Relaxed surfaces of NaSc27N24Sb6 (P31m)

Miller indices refer to the conventional cell with roughly a = 5.5 Å, c = 30.5 Å. A slab's termination, or an adsorbate's site, needn't be the most stable one. Unless it was free, the lattice is the bulk crystal's, which may come from another functional.

A (0001) slab (48 N, 2 Na, 12 Sb and 54 Sc atoms), relaxed in PBEsol with the first 102 atoms held:
116
Lattice="5.5185 0 0 0 9.5583 0 0 0 45.3784" pbc="T T F"
Sc 3.682 0 12.532
Sc 0.918 1.59 12.532
Sc 3.677 3.189 12.532
Sc 0.923 4.779 12.532
Sc 3.677 6.37 12.532
Sc 0.918 7.968 12.532
N 0 0 13.642
N 2.759 1.593 13.634
N 0 3.186 13.634
N 2.759 4.779 13.642
N 0 6.372 13.634
N 2.759 7.965 13.634
Sc 1.839 0 15.052
Sc 4.599 1.592 15.052
Sc 1.84 3.187 15.052
Sc 4.598 4.779 15.052
Sc 1.84 6.371 15.052
Sc 4.599 7.966 15.052
N 3.679 0 16.246
N 0.92 1.593 16.246
N 3.679 3.186 16.246
N 0.919 4.779 16.246
N 3.679 6.372 16.246
N 0.92 7.965 16.246
Sc 0 0 17.59
Sc 2.759 1.593 17.589
Sc 0 3.186 17.589
Sc 2.759 4.779 17.59
Sc 0 6.372 17.589
Sc 2.759 7.965 17.589
N 1.839 0 18.831
N 4.599 1.593 18.831
N 1.84 3.186 18.831
N 4.599 4.779 18.831
N 1.84 6.372 18.831
N 4.599 7.965 18.831
Sc 3.679 0 20.139
Sc 0.92 1.593 20.139
Sc 3.679 3.186 20.139
Sc 0.92 4.779 20.139
Sc 3.679 6.372 20.139
Sc 0.92 7.965 20.139
N 0 0 21.407
N 2.759 1.593 21.407
N 0 3.186 21.407
N 2.759 4.779 21.407
N 0 6.372 21.407
N 2.759 7.965 21.407
Sc 1.84 0 22.694
Sc 4.599 1.593 22.694
Sc 1.839 3.186 22.694
Sc 4.599 4.779 22.694
Sc 1.839 6.372 22.694
Sc 4.599 7.965 22.694
N 3.679 0 23.981
N 0.92 1.593 23.981
N 3.679 3.186 23.981
N 0.92 4.779 23.981
N 3.679 6.372 23.981
N 0.92 7.965 23.981
Sc 0 0 25.25
Sc 2.759 1.593 25.25
Sc 0 3.186 25.25
Sc 2.759 4.779 25.25
Sc 0 6.372 25.25
Sc 2.759 7.965 25.25
N 1.839 0 26.557
N 4.599 1.593 26.557
N 1.84 3.186 26.557
N 4.599 4.779 26.557
N 1.84 6.372 26.557
N 4.599 7.965 26.557
Sc 3.679 0 27.799
Sc 0.92 1.593 27.799
Sc 3.679 3.186 27.799
Sc 0.92 4.779 27.799
Sc 3.679 6.372 27.799
Sc 0.92 7.965 27.799
N 0 0 29.142
N 2.759 1.593 29.142
N 0 3.186 29.142
N 2.759 4.779 29.142
N 0 6.372 29.142
N 2.759 7.965 29.142
Sc 1.84 0 30.336
Sc 4.598 1.594 30.336
Sc 1.839 3.186 30.336
Sc 4.599 4.779 30.336
Sc 1.839 6.373 30.336
Sc 4.598 7.965 30.336
N 3.68 0 31.752
N 0.919 1.592 31.752
N 3.678 3.187 31.752
N 0.921 4.779 31.752
N 3.678 6.371 31.752
N 0.919 7.966 31.752
Sc 0 0 32.854
Sc 2.759 1.593 32.857
Sc 0 3.186 32.857
Sc 2.759 4.779 32.854
Sc 0 6.372 32.857
Sc 2.759 7.965 32.857
Na 0.015 0 7.784
Sb 1.919 0 10.126
Sb 4.574 1.66 10.122
Sb 1.823 3.184 10.066
Sb 4.604 4.779 10.068
Sb 1.823 6.374 10.066
Sb 4.574 7.898 10.122
Sb 1.842 0 35.321
Sb 4.584 1.591 35.322
Sb 1.813 3.119 35.267
Sb 4.671 4.779 35.259
Sb 1.813 6.439 35.267
Sb 4.584 7.968 35.322
Na 2.771 4.779 37.596

A (0001) slab (24 N, 1 Na, 6 Sb and 27 Sc atoms), relaxed in PBEsol with the first 45 atoms held:
58
Lattice="5.5185 0 0 -2.7592 4.7791 0 0 0 42.7278" pbc="T T F"
Sc 1.839 0 12.401
Sc -0.919 1.592 12.401
Sc 1.84 3.187 12.401
N 3.679 0 13.596
N 0.92 1.593 13.596
N -1.839 3.186 13.596
Sc 0 0 14.939
Sc 2.759 1.593 14.938
Sc 0 3.186 14.938
N 1.839 0 16.18
N -0.92 1.593 16.18
N 1.84 3.186 16.18
Sc 3.679 0 17.488
Sc 0.92 1.593 17.488
Sc -1.84 3.186 17.488
N 0 0 18.756
N 2.759 1.593 18.756
N 0 3.186 18.756
Sc 1.84 0 20.044
Sc -0.92 1.593 20.044
Sc 1.839 3.186 20.044
N 3.679 0 21.33
N 0.92 1.593 21.33
N -1.84 3.186 21.33
Sc 0 0 22.599
Sc 2.759 1.593 22.599
Sc 0 3.186 22.599
N 1.839 0 23.907
N -0.92 1.593 23.907
N 1.84 3.186 23.907
Sc 3.679 0 25.148
Sc 0.92 1.593 25.148
Sc -1.84 3.186 25.148
N 0 0 26.491
N 2.759 1.593 26.491
N 0 3.186 26.491
Sc 1.84 0 27.686
Sc -0.92 1.594 27.686
Sc 1.839 3.186 27.686
N 3.68 0 29.101
N 0.919 1.592 29.101
N -1.84 3.187 29.101
Sc 0 0 30.203
Sc 2.759 1.593 30.206
Sc 0 3.186 30.206
Sb 1.839 0 7.39
Sb -0.92 1.593 7.39
Sb 1.839 3.186 7.39
Sc 3.679 0 9.882
Sc 0.92 1.593 9.882
Sc -1.839 3.186 9.882
N 0 0 10.985
N 2.759 1.593 10.985
N 0 3.186 10.985
Sb 1.908 0 32.613
Sb -0.954 1.652 32.613
Sb 1.805 3.127 32.613
Na 0 0 35.006

A (10-12) slab (72 N, 3 Na, 18 Sb and 81 Sc atoms), relaxed in PBEsol with the first 68 atoms held:
174
Lattice="5.5185 0 0 0 31.9421 0 0 0 28.5939" pbc="T T F"
N 0.92 29.833 11.642
N 0 3.292 11.666
Sc 1.84 4.432 12.024
Sb 4.584 9.64 11.961
Sc 4.598 20.36 12.01
Sc 3.679 25.69 12.012
Sc 2.759 31.044 12.022
Sb 1.822 15.15 12.077
N 4.599 0.349 12.413
N 3.68 5.782 12.447
N 0.919 21.5 12.368
N 0 26.9 12.392
Sc 0.92 1.534 12.784
Sc 0 6.834 12.777
Sc 3.677 17.48 12.774
Sc 2.759 22.781 12.769
Sc 1.839 28.129 12.777
N 0 18.53 13.106
N 4.599 23.966 13.141
N 2.759 2.816 13.186
N 3.679 29.357 13.162
Sc 4.598 3.955 13.544
Sb 1.869 9.156 13.505
Sb 4.582 14.691 13.54
Sc 1.84 19.884 13.529
Sc 0.92 25.213 13.532
Sc 0 30.567 13.542
N 3.679 21.023 13.888
N 2.759 26.424 13.912
N 1.84 31.815 13.933
N 0.919 5.306 13.966
Sc 3.679 1.058 14.305
Sc 2.759 6.36 14.298
Na 0 11.676 14.295
Sc 0.918 17.001 14.299
Sc 0 22.304 14.289
Sc 4.599 27.652 14.297
N 2.759 18.053 14.626
N 0 2.339 14.706
N 1.84 23.489 14.661
N 0.92 28.88 14.682
Sb 4.584 8.672 15.049
Sc 1.839 3.479 15.063
Sb 1.874 14.205 15.089
Sc 4.599 19.406 15.051
Sc 3.679 24.737 15.052
Sc 2.759 30.09 15.062
N 0.92 20.546 15.407
N 0 25.947 15.432
N 3.678 4.829 15.488
N 4.599 31.338 15.453
Sc 0.92 0.581 15.825
Sc 0 5.884 15.818
Sc 3.682 16.526 15.816
Sc 2.759 21.827 15.809
Sc 1.839 27.175 15.817
N 0 17.585 16.148
N 2.759 1.862 16.226
N 4.599 23.012 16.181
N 3.679 28.403 16.202
Sb 1.825 8.21 16.521
Sc 4.599 3.002 16.584
Sb 4.582 13.72 16.637
Sc 1.839 18.93 16.57
Sc 0.92 24.26 16.572
Sc 0 29.614 16.582
N 3.679 20.069 16.928
N 2.759 25.47 16.952
Sb 4.698 16.692 7.438
Sc 0.351 0.568 7.633
Sc 2.18 21.786 7.587
N 3.803 22.818 7.945
N 1.975 1.643 7.983
N 1.105 7.148 8.037
Sc 2.759 8.104 8.132
N 3.015 28.368 8.06
Sc 1.039 18.899 8.2
Sc 3.718 2.909 8.413
Sc 0.07 24.146 8.386
Sc 4.671 29.363 8.389
N 2.761 20.072 8.591
N 0.892 30.887 8.599
Sb 1.925 16.178 8.69
N 1.76 25.264 8.741
N 5.433 4.122 8.783
Sb 4.545 10.503 8.929
Sc 1.614 5.416 8.992
Sc 3.513 26.678 8.99
Sc 4.633 21.318 9.07
Sc 2.757 0.059 9.153
N 0.996 22.442 9.24
N 4.648 1.265 9.257
N 3.581 6.773 9.452
Sc 5.471 7.76 9.544
N 5.459 27.876 9.469
Sc 3.72 18.471 9.638
Sc 1.873 29.036 9.617
Sc 2.788 23.77 9.733
Sc 0.932 2.545 9.764
Na 2.893 13.096 9.816
N 0.063 19.472 9.979
N 2.753 3.74 10.086
N 4.624 24.893 10.062
N 3.711 30.322 10.111
Sb 1.804 10.128 10.166
Sb 4.687 15.68 10.319
Sc 0.888 26.183 10.44
Sc 4.545 4.938 10.466
Sc 1.877 20.812 10.513
Sc 0.012 31.476 10.545
N 1.878 0.8 10.914
N 0.883 6.238 10.895
N 3.729 21.962 10.878
N 2.741 27.355 10.869
Sc 2.716 7.324 11.223
Sc 0.952 17.944 11.24
Sc 0.023 23.252 11.326
Sc 4.615 28.577 11.299
Sc 3.695 2.023 11.359
N 2.779 19.014 11.56
N 1.852 24.416 11.659
N 1.828 30.887 16.935
N 0.906 4.351 17.033
Sc 5.502 21.338 17.235
Sc 3.656 0.11 17.268
Sc 4.583 26.727 17.295
Sc 2.734 5.418 17.356
Sc 0.954 16.041 17.366
N 5.471 1.4 17.715
N 2.789 17.124 17.699
N 1.801 22.561 17.68
N 0.939 27.948 17.725
Sc 3.667 23.827 18.049
Sc 1.805 2.549 18.081
Sc 4.648 18.423 18.128
Sc 2.792 29.12 18.154
Sb 4.602 7.679 18.262
Sb 1.786 13.235 18.416
N 0.924 19.621 18.509
N 5.486 24.982 18.483
N 4.575 30.41 18.531
N 3.624 3.889 18.612
Na 2.876 10.283 18.798
Sc 2.745 20.817 18.83
Sc 0.894 31.534 18.861
Sc 5.488 4.889 18.955
Sc 3.708 15.6 19.048
Sc 1.806 26.268 18.977
N 0.081 16.584 19.136
N 3.739 27.427 19.125
N 4.548 22.097 19.337
N 2.687 0.92 19.353
Sc 0.922 23.302 19.441
Sc 4.569 2.044 19.524
Sc 2.059 17.947 19.603
Sc 0.167 28.625 19.604
Sb 4.634 12.853 19.662
N 3.761 19.24 19.812
Sb 1.784 7.186 19.904
N 1.921 30.039 19.853
N 0.928 3.288 20.003
N 2.786 24.416 19.994
Sc 5.477 20.453 20.182
Sc 4.527 25.94 20.205
Sc 3.611 31.158 20.207
Sc 2.651 4.464 20.394
Sc 0.9 15.257 20.46
N 0.664 26.936 20.534
N 5.398 0.544 20.648
N 2.556 16.211 20.556
N 1.702 21.72 20.612
Sc 1.505 1.575 21.007
Sc 3.326 22.794 20.961
Sb 4.546 6.665 21.153

A (2-1-13) slab (96 N, 4 Na, 24 Sb and 108 Sc atoms), relaxed in PBEsol with the first 95 atoms held:
232
Lattice="9.5583 0 0 4.7791 31.5825 0 0 0 25.1862" pbc="T T F"
Sc 3.186 8.361 10.551
Sc 6.372 8.361 10.551
Sc 9.558 8.358 10.55
N 3.186 1.8 10.675
N 6.372 1.8 10.675
N 9.558 1.8 10.675
N 7.965 19.946 10.838
N 11.151 19.946 10.838
N 4.779 19.955 10.84
Sc 4.779 26.706 10.768
Sc 7.965 26.706 10.768
Sc 11.151 26.706 10.768
N 1.592 7.054 11.148
N 7.966 7.054 11.148
Sc 1.593 0.297 11.22
Sc 4.779 0.297 11.22
Sc 7.965 0.297 11.22
N 4.779 7.053 11.15
N 6.372 25.203 11.313
N 9.558 25.203 11.313
N 12.744 25.203 11.313
Sc 3.189 18.643 11.436
Sc 6.37 18.643 11.436
Sc 9.558 18.641 11.44
Sc 3.186 5.447 11.665
Sc 6.373 5.447 11.665
Sc 9.558 5.446 11.666
Sb 4.779 16.046 11.72
Sb 7.936 16.059 11.671
Sb 11.181 16.059 11.671
N 4.779 30.414 11.775
N 7.965 30.414 11.775
N 11.151 30.414 11.775
Na 9.558 13.255 11.88
Sc 4.779 23.764 11.875
Sc 7.965 23.763 11.875
Sc 11.151 23.763 11.875
N 1.593 4.053 12.24
N 4.779 4.053 12.24
N 7.965 4.053 12.24
Sc 6.372 28.931 12.325
Sc 9.558 28.931 12.325
Sc 12.744 28.931 12.325
N 6.372 22.226 12.411
N 9.558 22.227 12.41
N 12.744 22.226 12.411
Sc 3.186 2.516 12.776
Sc 6.372 2.516 12.776
Sc 9.558 2.516 12.776
Sb 3.161 10.228 12.949
Sb 6.397 10.228 12.949
N 4.779 27.448 12.876
N 7.965 27.448 12.875
N 11.151 27.448 12.875
Sb 9.558 10.217 12.991
Sc 4.779 20.833 12.984
Sc 7.966 20.833 12.985
Sc 11.15 20.833 12.985
Sc 1.593 7.638 13.214
Sc 4.779 7.635 13.213
Sc 7.965 7.638 13.214
N 1.593 1.076 13.338
N 4.779 1.076 13.338
N 7.965 1.076 13.338
Sc 6.372 25.983 13.431
Sc 9.558 25.983 13.431
Sc 12.744 25.983 13.431
N 3.186 19.223 13.501
N 6.372 19.223 13.501
N 9.558 19.231 13.503
N 3.187 6.331 13.811
N 6.371 6.331 13.811
N 9.558 6.33 13.813
Sc 4.779 31.156 13.883
Sc 7.965 31.156 13.883
Sc 11.151 31.156 13.883
N 4.779 24.48 13.975
N 7.965 24.48 13.976
N 11.151 24.48 13.976
Sc 4.779 17.918 14.103
Sc 7.968 17.919 14.098
Sc 11.149 17.919 14.098
Sc 1.594 4.723 14.328
Sc 4.779 4.723 14.329
Sc 7.965 4.723 14.328
Sb 3.156 15.336 14.334
Sb 6.402 15.336 14.334
Sb 9.558 15.322 14.383
N 6.372 29.691 14.438
N 9.558 29.691 14.438
N 12.744 29.691 14.438
Na 4.779 12.532 14.543
Sc 6.372 23.04 14.538
Sc 9.558 23.041 14.538
Sc 12.744 23.04 14.538
Sb 9.558 10.531 5.863
Sb 2.486 11.42 7.14
Sb 7.072 11.42 7.14
Sc 3.186 3.761 7.634
Sc 6.372 3.761 7.634
Sc 9.558 3.756 7.631
Sc 1.56 8.771 7.713
Sc 7.998 8.771 7.713
Sc 4.779 22.107 7.827
Sc 7.965 22.102 7.828
Sc 11.151 22.102 7.828
N 4.779 28.589 7.846
N 7.965 28.588 7.846
N 11.151 28.588 7.846
Sc 4.779 9.092 7.871
N 1.592 2.567 8.016
N 4.779 2.569 8.016
N 7.966 2.567 8.016
Sc 6.372 27.42 8.126
Sc 9.558 27.42 8.126
Sc 12.744 27.42 8.126
N 3.185 20.739 8.229
N 6.373 20.739 8.229
N 9.558 20.732 8.225
N 9.558 7.658 8.542
N 3.236 7.769 8.503
N 6.322 7.769 8.503
Sc 3.187 0.918 8.672
Sc 6.372 0.918 8.672
Sc 9.558 0.917 8.673
Sc 4.779 19.35 8.745
Sc 7.967 19.342 8.749
Sc 11.15 19.342 8.749
Sb 3.184 16.847 8.84
Sb 6.374 16.847 8.84
N 4.779 25.798 8.78
N 7.965 25.798 8.78
N 11.151 25.798 8.78
Sb 9.558 16.801 8.929
Sc 4.779 6.271 9.047
Na 4.779 13.96 8.962
Sc 1.591 6.201 9.114
Sc 7.967 6.201 9.114
N 6.372 31.27 9.168
N 9.558 31.271 9.168
N 12.744 31.27 9.168
Sc 6.372 24.57 9.266
Sc 9.558 24.57 9.266
Sc 12.745 24.57 9.266
N 3.188 4.744 9.498
N 6.37 4.744 9.498
N 9.558 4.732 9.503
Sc 4.779 29.606 9.562
Sc 7.965 29.606 9.562
Sc 11.151 29.606 9.562
N 4.779 22.897 9.694
N 7.966 22.895 9.694
N 11.15 22.895 9.694
Sb 7.965 10.927 9.88
Sb 11.151 10.927 9.88
Sb 4.779 10.922 10.136
Sc 1.594 3.216 10.195
Sc 4.779 3.227 10.191
Sc 7.964 3.216 10.195
N 6.372 28.14 10.287
N 9.558 28.14 10.287
N 12.744 28.14 10.287
Sc 6.372 21.52 10.357
Sc 9.558 21.521 10.357
Sc 12.745 21.52 10.357
N 3.186 3.35 14.817
N 6.373 3.35 14.817
N 9.558 3.352 14.815
Sc 4.779 28.241 14.911
Sc 7.965 28.24 14.911
Sc 11.151 28.24 14.911
N 4.779 21.53 15.006
N 7.965 21.53 15.005
N 11.151 21.53 15.005
Sc 1.592 1.854 15.548
Sc 4.779 1.851 15.547
Sc 7.966 1.854 15.548
Sb 1.726 9.592 15.554
Sb 7.833 9.592 15.554
N 6.372 26.798 15.634
N 9.558 26.798 15.635
N 12.744 26.798 15.634
Sc 9.558 20.142 15.746
Sb 4.779 9.504 15.77
Sc 3.187 20.139 15.752
Sc 6.372 20.139 15.752
N 3.186 0.221 15.935
N 6.372 0.221 15.935
N 9.558 0.222 15.935
Sc 3.195 6.888 15.912
Sc 6.363 6.888 15.912
Sc 9.558 6.906 15.904
Sc 4.779 25.156 16.024
Sc 7.965 25.156 16.024
Sc 11.151 25.156 16.024
Na 9.558 12.284 16.077
N 4.779 18.39 16.118
N 7.963 18.386 16.112
N 11.153 18.386 16.112
N 1.585 5.73 16.34
N 4.779 5.702 16.337
N 7.973 5.73 16.34
Sc 6.372 30.566 16.433
Sc 9.558 30.566 16.433
Sc 12.744 30.566 16.433
N 6.372 23.891 16.504
N 9.558 23.89 16.505
N 12.744 23.891 16.504
Sc 3.186 17.273 16.797
Sc 6.372 17.273 16.797
Sc 9.558 17.292 16.821
Sc 3.188 4.029 16.988
Sc 6.37 4.029 16.988
Sc 9.558 4.04 16.985
Sb 4.779 14.735 17.063
N 4.779 28.936 17.102
N 7.965 28.936 17.102
N 11.151 28.936 17.102
Sb 7.962 14.797 17.231
Sb 11.154 14.797 17.231
Sc 4.779 22.286 17.181
Sc 7.966 22.285 17.181
Sc 11.151 22.285 17.181
N 1.591 2.891 17.254
N 4.779 2.882 17.257
N 7.968 2.891 17.254
N 6.372 21.093 17.449
N 9.558 21.089 17.448
N 12.744 21.093 17.449
Sc 6.372 27.743 17.453
Sc 9.558 27.743 17.453
Sc 12.744 27.743 17.453

A (2-1-13) slab (96 N, 4 Na, 24 Sb and 108 Sc atoms), relaxed in PBEsol with the first 94 atoms held:
232
Lattice="9.5583 0 0 4.7791 31.5825 0 0 0 25.1913" pbc="T T F"
Sc 3.186 3.962 10.648
Sc 6.372 3.962 10.648
Sc 9.558 3.962 10.649
N 4.779 28.894 10.748
N 7.965 28.894 10.748
N 11.151 28.894 10.748
Sb 3.161 11.675 10.822
Sb 6.397 11.675 10.822
Sb 9.558 11.663 10.864
Sc 4.779 22.279 10.857
Sc 7.966 22.279 10.858
Sc 11.15 22.279 10.858
Sc 1.593 9.084 11.087
Sc 4.779 9.082 11.086
Sc 7.965 9.084 11.087
N 1.593 2.523 11.211
N 4.779 2.523 11.211
N 7.965 2.523 11.211
Sc 6.372 27.429 11.303
Sc 9.558 27.429 11.304
Sc 12.744 27.429 11.303
N 3.186 20.669 11.374
N 6.372 20.669 11.374
N 9.558 20.678 11.376
N 3.187 7.777 11.684
N 6.371 7.777 11.684
N 9.558 7.776 11.686
Sc 3.186 1.02 11.756
Sc 6.372 1.02 11.756
Sc 9.558 1.02 11.755
N 4.779 25.926 11.848
N 7.965 25.926 11.848
N 11.151 25.926 11.848
Sc 4.779 19.365 11.976
Sc 7.968 19.366 11.971
Sc 11.149 19.366 11.971
Sc 1.594 6.17 12.201
Sc 4.779 6.17 12.202
Sc 7.965 6.17 12.201
Sb 3.156 16.782 12.206
Sb 6.402 16.782 12.206
Sb 9.558 16.769 12.256
N 6.372 31.137 12.311
N 9.558 31.137 12.311
N 12.744 31.137 12.311
Na 4.779 13.979 12.416
Sc 6.372 24.487 12.41
Sc 9.558 24.487 12.411
Sc 12.744 24.487 12.41
N 3.186 4.776 12.776
N 6.372 4.776 12.776
N 9.558 4.776 12.776
N 4.779 22.95 12.946
N 7.965 22.95 12.946
N 11.152 22.95 12.946
Sc 4.779 29.654 12.861
Sc 7.965 29.654 12.861
Sc 11.151 29.654 12.861
Sc 1.593 3.239 13.311
Sc 4.779 3.239 13.312
Sc 7.965 3.239 13.311
N 6.372 28.171 13.411
N 9.558 28.171 13.411
N 12.744 28.171 13.411
Sb 4.779 10.94 13.527
Sb 7.94 10.951 13.485
Sb 11.177 10.951 13.485
Sc 6.371 21.556 13.521
Sc 9.558 21.556 13.52
Sc 12.745 21.556 13.521
Sc 3.186 8.361 13.749
Sc 6.372 8.361 13.749
Sc 9.558 8.358 13.749
N 3.186 1.8 13.873
N 6.372 1.8 13.873
N 9.558 1.8 13.873
N 7.965 19.946 14.036
N 11.151 19.946 14.036
N 4.779 19.955 14.039
Sc 4.779 26.706 13.966
Sc 7.965 26.706 13.966
Sc 11.151 26.706 13.966
N 1.592 7.054 14.347
N 4.779 7.053 14.348
N 7.966 7.054 14.347
Sc 1.593 0.297 14.418
Sc 4.779 0.297 14.418
Sc 7.965 0.297 14.418
N 6.372 25.203 14.511
N 9.558 25.203 14.511
N 12.744 25.203 14.511
Sc 3.189 18.643 14.634
Sc 6.37 18.643 14.634
Sc 9.558 18.641 14.638
N 3.186 5.91 7.738
N 6.372 5.91 7.738
N 9.558 5.909 7.738
Sc 4.779 30.843 7.733
Sc 7.965 30.843 7.733
Sc 11.151 30.843 7.733
N 4.779 24.117 7.932
N 7.966 24.115 7.932
N 11.151 24.115 7.932
Sc 1.593 4.716 8.004
Sc 4.779 4.717 8.004
Sc 7.965 4.716 8.004
Sb 7.926 12.226 8.047
Sb 11.19 12.226 8.047
Sb 4.779 12.259 8.083
N 6.372 29.649 8.083
N 9.558 29.649 8.084
N 12.744 29.649 8.083
Sc 6.372 22.969 8.2
Sc 9.558 22.968 8.201
Sc 12.745 22.969 8.2
Sc 3.193 9.714 8.379
Sc 6.366 9.714 8.379
Sc 9.558 9.722 8.389
N 3.186 3.111 8.681
N 6.372 3.111 8.681
N 9.558 3.111 8.682
N 4.779 21.293 8.846
N 7.966 21.287 8.85
N 11.15 21.287 8.85
Sc 4.779 28.019 8.753
Sc 7.965 28.018 8.753
Sc 11.151 28.018 8.753
N 1.593 8.611 9.073
N 4.779 8.601 9.077
N 7.965 8.611 9.073
Sc 1.593 1.847 9.163
Sc 4.779 1.847 9.163
Sc 7.965 1.847 9.163
Sc 3.191 20.11 9.276
Sc 6.368 20.11 9.276
Sc 9.558 20.109 9.277
N 6.372 26.782 9.252
N 9.558 26.782 9.252
N 12.744 26.782 9.252
Sc 3.186 6.861 9.438
Sc 6.372 6.861 9.438
Sc 9.558 6.862 9.437
Na 9.558 14.66 9.461
N 3.186 0.204 9.552
N 6.372 0.204 9.552
N 9.558 0.204 9.552
Sb 4.779 17.428 9.585
Sb 7.926 17.449 9.587
Sb 11.191 17.449 9.587
Sc 4.779 25.15 9.641
Sc 7.965 25.149 9.64
Sc 11.151 25.149 9.64
N 1.593 5.471 10.182
N 4.779 5.47 10.182
N 7.965 5.471 10.182
Sc 6.372 30.344 10.275
Sc 9.558 30.344 10.275
Sc 12.744 30.344 10.275
N 6.372 23.654 10.372
N 9.558 23.655 10.372
N 12.744 23.654 10.372
Sc 3.186 5.482 14.829
Sc 6.373 5.482 14.829
Sc 9.558 5.48 14.829
N 4.779 30.445 14.9
N 7.965 30.445 14.9
N 11.151 30.446 14.9
Sc 4.779 23.78 14.993
Sc 7.965 23.78 14.993
Sc 11.151 23.78 14.993
Sb 4.779 16.068 15.075
Sb 7.939 16.055 15.109
Sb 11.178 16.055 15.109
N 1.594 4.105 15.491
N 4.779 4.104 15.49
N 7.965 4.105 15.491
Na 9.558 13.169 15.573
Sc 6.372 28.979 15.625
Sc 9.558 28.979 15.625
Sc 12.744 28.979 15.625
N 6.373 22.257 15.69
N 9.558 22.257 15.69
N 12.744 22.257 15.69
Sc 3.186 2.432 15.919
Sc 6.372 2.432 15.918
Sc 9.558 2.431 15.918
N 4.779 27.314 16.018
N 7.965 27.314 16.018
N 11.151 27.314 16.018
Sc 4.779 20.765 16.103
Sc 7.965 20.768 16.099
Sc 11.151 20.768 16.099
Sb 3.148 10.158 16.324
Sb 6.41 10.158 16.324
N 1.593 1.204 16.406
N 4.779 1.204 16.406
N 7.965 1.204 16.406
Sc 1.588 7.651 16.444
Sc 4.779 7.653 16.442
Sc 7.97 7.651 16.444
Sb 9.558 10.121 16.411
Sc 6.372 26.085 16.514
Sc 9.558 26.085 16.513
Sc 12.744 26.085 16.514
Na 4.779 12.984 16.651
N 3.19 19.266 16.676
N 6.368 19.266 16.676
N 9.558 19.277 16.678
N 3.188 6.262 16.96
N 6.37 6.262 16.96
N 9.558 6.251 16.96
Sc 4.779 31.165 17.06
Sc 7.965 31.165 17.06
Sc 11.151 31.165 17.06
N 4.779 24.435 17.169
N 7.965 24.434 17.169
N 11.151 24.434 17.169
N 6.372 29.996 17.341
N 9.558 29.997 17.341
N 12.744 29.996 17.341
Sc 1.595 4.893 17.358
Sc 4.779 4.892 17.358
Sc 7.963 4.893 17.358
Sc 4.779 18.07 17.373
Sc 7.971 18.08 17.383
Sc 11.146 18.08 17.383
Sc 6.372 23.242 17.552
Sc 9.558 23.242 17.552
Sc 12.745 23.242 17.552
Sb 3.15 15.631 17.842
Sb 6.408 15.631 17.842
Sb 9.558 15.643 17.909
